Relaxed structures from a DFT study of the reaction O-H* + Y(MeCp)3 → O-Y(MeCp)2* + MeCpH (first ligand exchange) on α-cristobalite SiO2(101) with 4.9 single silanols per nm²

They can include metastable forms and reference structures, such as a clean host or a free molecule. Learned potentials proposed many of the starting structures, and made any amorphous part.

A slab (C12H29O64Si32Y), relaxed in r2SCAN+rVV10 with the first 40 atoms held:
138
Lattice="12.8567 0 0 -2.0524 12.6918 0 0 0 27.5" pbc="T T F"
H 7.08 2.814 6
H 3.353 5.987 6
H -0.375 9.16 6
H 8.755 12.333 6
H 1.73 0.184 6.474
H 10.859 3.357 6.474
H 7.132 6.53 6.474
H 3.405 9.703 6.474
O 5.86 1.102 7.332
O 2.133 4.275 7.332
O 11.262 7.448 7.332
O 7.535 10.621 7.332
Si 6.589 2.542 7.355
Si 2.862 5.715 7.355
Si -0.866 8.888 7.355
Si 8.264 12.061 7.355
Si 2.254 0.295 7.843
O 9.267 0.518 7.773
Si 11.383 3.467 7.843
O 5.539 3.691 7.773
Si 7.656 6.64 7.843
O 1.812 6.864 7.773
Si 3.929 9.813 7.843
O 10.941 10.037 7.773
O 0 2.816 7.898
O 9.129 5.989 7.898
O 5.402 9.162 7.898
O 1.675 12.335 7.898
Si 5.232 0.017 8.345
O 2.383 1.84 8.29
Si 1.505 3.19 8.345
O 11.512 5.013 8.29
Si 10.634 6.363 8.345
O 7.785 8.186 8.29
Si 6.907 9.536 8.345
O 4.058 11.358 8.29
O 7.806 2.577 8.414
O 4.078 5.75 8.414
O 0.351 8.923 8.414
O 9.481 12.096 8.414
Si 9.103 1.717 8.858
O 10.405 2.674 8.865
Si 5.376 4.891 8.859
O 6.681 5.845 8.865
Si 1.652 8.072 8.86
O 2.959 9.018 8.86
Si 10.78 11.237 8.854
O -0.778 12.197 8.861
O 5.273 0.643 9.826
O 1.492 3.844 9.817
O 10.634 6.99 9.831
O 6.959 10.196 9.808
O 10.589 10.654 10.349
O 8.905 1.146 10.362
O 5.174 4.337 10.368
O 1.47 7.569 10.387
Si 4.541 0.422 11.242
O 5.473 8.504 11.159
Si 6.241 9.932 11.214
O 1.648 11.74 11.226
O -0.027 2.251 11.26
Si 0.798 3.646 11.254
O 9.156 5.358 11.278
Si 9.945 6.776 11.269
O 3.578 1.693 11.498
O 5.192 11.126 11.503
O -0.174 4.893 11.579
O 8.932 7.999 11.578
Si 9.33 1.35 11.914
Si 5.593 4.546 11.921
Si 1.888 7.841 11.934
Si 11.031 10.908 11.89
O 10.807 0.782 12.204
O 7.069 3.97 12.205
O 3.367 7.248 12.222
O -0.371 10.315 12.21
O -1.73 12.49 12.201
O 9.402 2.914 12.301
O 5.681 6.115 12.3
O 1.984 9.394 12.349
O 5.7 0.4 12.388
Si 12.36 1.173 12.39
O 1.973 3.655 12.364
Si 8.625 4.323 12.419
O 11.094 6.826 12.408
Si 4.938 7.539 12.356
O 7.365 9.978 12.374
Si 1.159 10.8 12.485
Si 3.269 2.743 12.689
Si -0.415 5.996 12.746
Si 8.698 9.125 12.723
Si 4.96 12.207 12.68
O 8.278 0.508 12.833
O 0.832 7.017 12.849
O 9.949 10.138 12.826
O 4.539 3.74 12.856
O 5.286 8.318 13.758
O 1.431 11.6 13.838
O -0.213 1.813 13.859
O 8.881 5.006 13.876
H 3.118 0.959 14.034
O 2.841 1.894 14.009
H 4.942 10.362 13.967
O 4.659 11.295 14.042
H 0.72 1.799 14.125
H 6.207 8.246 14.059
O 8.324 8.393 14.133
H 9.792 4.966 14.201
O -0.758 5.259 14.157
H 8.711 7.528 14.308
H -0.289 4.449 14.379
H 3.107 8.27 14.639
H 5.443 1.839 14.759
H 0.561 8.966 15.099
C 2.733 8.763 15.519
Y 2.754 11.408 15.593
C 5.425 1.288 15.687
C 1.396 9.12 15.77
H 7.521 0.566 15.879
C 6.523 0.636 16.288
H 3.333 1.57 16.408
C 4.311 1.136 16.553
C 3.507 9.134 16.645
H 4.567 8.965 16.775
C 1.319 9.71 17.056
H -0.409 11.014 17.232
C 6.089 0.079 17.511
C 2.629 9.706 17.596
C 4.721 0.402 17.691
H -0.678 9.357 17.739
C 0.061 10.162 17.733
H 4.649 12.218 18.21
H 2.905 10.068 18.575
H 2.847 0.171 18.726
H 0.25 10.448 18.766
C 3.917 0.204 18.935
H 2.136 11.982 19.463
H 4.086 1.036 19.625

A slab (C12H29O64Si32Y), relaxed in r2SCAN+rVV10 with the first 40 atoms held:
138
Lattice="12.8567 0 0 -2.0524 12.6918 0 0 0 27.5" pbc="T T F"
H 7.08 2.814 6
H 3.353 5.987 6
H -0.375 9.16 6
H 8.755 12.333 6
H 1.73 0.184 6.474
H 10.859 3.357 6.474
H 7.132 6.53 6.474
H 3.405 9.703 6.474
O 5.86 1.102 7.332
O 2.133 4.275 7.332
O 11.262 7.448 7.332
O 7.535 10.621 7.332
Si 6.589 2.542 7.355
Si 2.862 5.715 7.355
Si -0.866 8.888 7.355
Si 8.264 12.061 7.355
Si 2.254 0.294 7.843
O 9.266 0.518 7.774
Si 11.383 3.467 7.843
O 5.539 3.691 7.774
Si 7.656 6.64 7.843
O 1.812 6.864 7.774
Si 3.929 9.813 7.843
O 10.942 10.037 7.774
O 0 2.816 7.898
O 9.129 5.989 7.898
O 5.402 9.162 7.898
O 1.675 12.335 7.898
Si 5.232 0.017 8.345
O 2.383 1.84 8.29
Si 1.505 3.19 8.345
O 11.512 5.013 8.29
Si 10.634 6.363 8.345
O 7.785 8.186 8.29
Si 6.907 9.536 8.345
O 4.058 11.358 8.29
O 7.806 2.577 8.414
O 4.078 5.75 8.414
O 0.351 8.923 8.414
O 9.48 12.096 8.414
Si 9.105 1.718 8.854
O 10.406 2.675 8.865
Si 5.376 4.891 8.86
O 6.68 5.845 8.865
Si 1.652 8.071 8.858
O 2.958 9.019 8.861
Si 10.78 11.237 8.855
O -0.778 12.197 8.861
O 5.276 0.638 9.829
O 1.492 3.848 9.815
O 10.632 6.991 9.831
O 6.944 10.2 9.81
O 10.595 10.652 10.349
O 8.91 1.141 10.354
O 5.178 4.335 10.368
O 1.471 7.549 10.378
Si 4.547 0.425 11.25
O 5.477 8.498 11.164
Si 6.237 9.929 11.222
O 1.653 11.744 11.242
O -0.013 2.249 11.261
Si 0.802 3.649 11.254
O 9.157 5.362 11.283
Si 9.947 6.779 11.271
O 3.585 1.697 11.5
O 5.181 11.112 11.537
O -0.177 4.89 11.583
O 8.935 8.002 11.582
Si 9.346 1.348 11.9
Si 5.603 4.541 11.921
Si 1.896 7.825 11.921
Si 11.043 10.906 11.889
O 10.821 0.776 12.189
O 7.078 3.959 12.204
O 3.373 7.229 12.212
O -0.362 10.307 12.21
O -1.714 12.487 12.196
O 9.418 2.912 12.286
O 5.695 6.109 12.299
O 1.996 9.38 12.317
O 5.704 0.408 12.401
Si 12.373 1.168 12.386
O 1.982 3.666 12.359
Si 8.634 4.316 12.417
O 11.097 6.829 12.407
Si 4.943 7.529 12.358
O 7.369 9.979 12.375
Si 1.173 10.782 12.487
Si 3.273 2.75 12.687
Si -0.413 5.997 12.747
Si 8.704 9.131 12.724
Si 4.966 12.219 12.694
O 8.292 0.51 12.815
O 0.84 7.012 12.845
O 9.956 10.141 12.825
O 4.548 3.74 12.859
O 5.286 8.302 13.764
O -0.211 1.801 13.859
O 8.891 4.981 13.882
O 1.455 11.545 13.856
O 2.83 1.91 14.008
H 4.992 10.425 14.032
H 3.14 0.989 14.07
H 0.722 1.796 14.125
H 6.206 8.224 14.064
O 8.33 8.408 14.14
O 4.686 11.35 14.091
H 9.805 4.95 14.199
O -0.761 5.27 14.162
H 8.753 7.567 14.344
H -0.258 4.491 14.417
H 2.977 8.277 14.519
H 5.245 1.925 14.983
H 7.847 1.44 15.159
H 0.513 9.015 15.281
C 2.706 8.716 15.461
Y 2.75 11.342 15.624
C 5.206 1.294 15.859
C 1.414 9.087 15.873
H 8.328 0.008 16.068
C 7.763 0.942 16.124
H 3.04 1.286 16.401
C 6.332 0.73 16.502
H 4.662 8.773 16.538
C 3.603 8.995 16.526
C 4.048 0.963 16.61
H 8.259 1.576 16.864
C 1.511 9.605 17.189
C 5.864 0.028 17.636
C 2.862 9.516 17.611
C 4.458 0.181 17.711
H 0.687 9.954 17.797
H 4.433 12.193 18.345
H 1.76 12.477 18.481
C 3.373 9.757 18.993
H 4.452 9.915 19
H 2.899 10.617 19.469
H 3.17 8.886 19.624

A slab (C12H29O64Si32Y), relaxed in r2SCAN+rVV10 with the first 40 atoms held:
138
Lattice="12.8567 0 0 -2.0524 12.6918 0 0 0 27.5" pbc="T T F"
H 7.08 2.814 6
H 3.353 5.987 6
H -0.375 9.16 6
H 8.755 12.333 6
H 1.73 0.184 6.474
H 10.859 3.357 6.474
H 7.132 6.53 6.474
H 3.405 9.703 6.474
O 5.86 1.102 7.332
O 2.133 4.275 7.332
O 11.262 7.448 7.332
O 7.535 10.621 7.332
Si 6.589 2.542 7.355
Si 2.862 5.715 7.355
Si -0.866 8.888 7.355
Si 8.264 12.061 7.355
Si 2.254 0.295 7.843
O 9.267 0.518 7.773
Si 11.383 3.467 7.843
O 5.539 3.691 7.773
Si 7.656 6.64 7.843
O 1.812 6.864 7.773
Si 3.929 9.813 7.843
O 10.941 10.037 7.773
O 0 2.816 7.898
O 9.129 5.989 7.898
O 5.402 9.162 7.898
O 1.675 12.335 7.898
Si 5.232 0.017 8.345
O 2.383 1.84 8.29
Si 1.505 3.19 8.345
O 11.512 5.013 8.29
Si 10.634 6.363 8.345
O 7.785 8.186 8.29
Si 6.907 9.536 8.345
O 4.058 11.358 8.29
O 7.806 2.577 8.414
O 4.078 5.75 8.414
O 0.351 8.923 8.414
O 9.481 12.096 8.414
Si 10.775 11.238 8.846
Si 9.101 1.717 8.852
O 10.407 2.668 8.867
Si 5.38 4.895 8.851
O 6.683 5.848 8.863
Si 1.65 8.067 8.857
O 2.955 9.019 8.863
O -0.775 12.189 8.866
O 5.259 0.636 9.838
O 1.548 3.82 9.828
O 10.65 6.991 9.831
O 6.985 10.166 9.819
O 10.526 10.675 10.337
O 8.873 1.144 10.351
O 5.202 4.342 10.358
O 1.449 7.526 10.366
O 0.088 2.15 11.222
O 5.496 8.533 11.247
Si 4.636 0.376 11.303
Si 0.896 3.557 11.275
O 9.246 5.33 11.3
Si 10.019 6.753 11.294
Si 6.32 9.926 11.259
O 1.764 11.67 11.277
O 5.322 11.162 11.531
O -0.116 4.764 11.62
O 8.997 7.951 11.642
O 3.641 1.595 11.672
Si 11.071 10.84 11.848
Si 9.409 1.343 11.861
Si 5.693 4.558 11.886
Si 1.951 7.702 11.898
O 10.875 0.684 12.016
O -0.319 10.193 11.956
O 7.155 3.91 12.121
O 3.433 7.091 12.069
Si 12.414 1.088 12.317
O 9.544 2.897 12.261
O 5.809 6.116 12.292
O -1.652 12.401 12.276
O 5.805 0.335 12.419
O 2.047 3.531 12.405
Si 8.702 4.274 12.403
O 11.202 6.765 12.394
Si 4.967 7.492 12.377
O 2.048 9.254 12.35
O 7.47 9.933 12.391
Si 1.185 10.618 12.371
Si 3.404 2.744 12.793
O 4.646 3.779 12.837
Si -0.344 5.893 12.762
O 0.933 6.879 12.848
Si 8.79 9.082 12.79
O 10.06 10.079 12.848
Si 5.085 12.165 12.774
O 8.38 0.596 12.893
O -0.239 1.831 13.752
O 8.85 4.866 13.906
O 5.229 8.117 13.853
O 1.275 11.256 13.86
H 5.047 9.054 14.015
H 0.937 12.149 13.988
O 3.184 2.064 14.248
H 6.301 2.505 14.245
H 9.737 5.111 14.198
O -0.685 5.172 14.18
O 5.111 11.463 14.193
H 8.946 12.108 14.24
H -0.285 4.307 14.327
O 8.623 8.431 14.261
H 7.83 7.903 14.401
H -0.201 1.278 14.539
H 3.925 2.08 14.869
H 5.02 0.291 15.129
C 6.366 2.076 15.235
C 8.625 12.275 15.258
Y 8.156 0.204 15.507
H 10.93 1.792 15.582
C 5.663 0.94 15.708
H 8.005 10.232 15.859
C 10.645 0.82 15.96
C 8.099 11.28 16.108
H 7.855 3.396 16.23
C 7.205 2.533 16.279
C 6.068 0.685 17.042
C 10.12 0.567 17.247
C 7.743 11.886 17.343
C 7.016 1.679 17.389
H 3.284 11.376 17.351
C 3.492 12.284 17.921
H 9.973 1.302 18.025
H 6.495 10.406 18.3
H 7.498 1.77 18.352
H 2.552 12.582 18.394
C 7.219 11.183 18.556
H 4.193 12.037 18.72
H 8.031 10.694 19.102
H 6.739 11.882 19.243
